Relaxed structures: Pm-3m ThRh3(100) on Pm-3m NbO(100)

1 cell of ThRh3(100) on 1 of NbO(100), with [001] along [010]; the film is strained by +2.8% and +2.8% in the plane and −2.6% along its normal. The learned potential PET-MAD placed the film on the substrate, for up to three pairs of terminations. DFT then relaxed up to 6 Å on each side of the interface, with the rest of the substrate held and the rest of the film rigid, and the same atoms of each slab alone.

The interface (9 Nb, 9 O, 9 Rh and 3 Th atoms), relaxed in r2SCAN+rVV10:
30
Lattice="4.2084 0 0 0 4.2084 0 0 0 35.84" pbc="T T F"
O 2.096 0.006 6.73
O 4.202 2.11 6.732
Nb 2.103 2.116 6.861
Nb 4.204 2.11 8.753
Nb 2.101 4.202 8.753
O 4.204 0.006 8.922
O 2.093 0.007 10.946
O 4.203 2.107 10.947
Nb 2.101 2.11 11.019
Nb 2.099 4.205 13.049
O 4.203 0.005 13.072
Nb 4.208 2.108 13.051
O 2.099 0.005 15.145
Nb 2.1 2.108 15.122
O 4.204 2.109 15.139
O 4.204 0.005 16.919
Nb 2.1 0.005 17.288
Nb 4.204 2.109 17.273
Rh 2.1 2.108 19.039
Rh 4.205 0.004 19.097
Th 2.102 0.003 21.193
Rh 4.206 2.107 21.167
Rh 4.206 0.003 23.145
Rh 2.103 2.107 23.145
Th 2.1 0.004 25.12
Rh 4.208 2.108 25.116
Rh 2.104 2.108 27.147
Rh 0 4.205 27.147
Rh 0.002 2.098 28.929
Th 2.104 0.004 29.102

The strained slab of Pm-3m ThRh3(100) alone (9 Rh and 3 Th atoms), relaxed in r2SCAN+rVV10:
12
Lattice="4.2084 0 0 0 4.2084 0 0 0 23.04" pbc="T T F"
Rh 2.102 2.107 6.612
Rh 4.208 4.204 6.612
Th 2.103 0.003 8.404
Rh 4.208 2.107 8.535
Rh 4.207 0.003 10.441
Rh 2.104 2.107 10.441
Th 2.101 0.004 12.393
Rh 0.001 2.107 12.39
Rh 2.106 2.108 14.42
Rh 0.001 4.205 14.421
Rh 0.003 2.098 16.203
Th 2.105 0.004 16.376
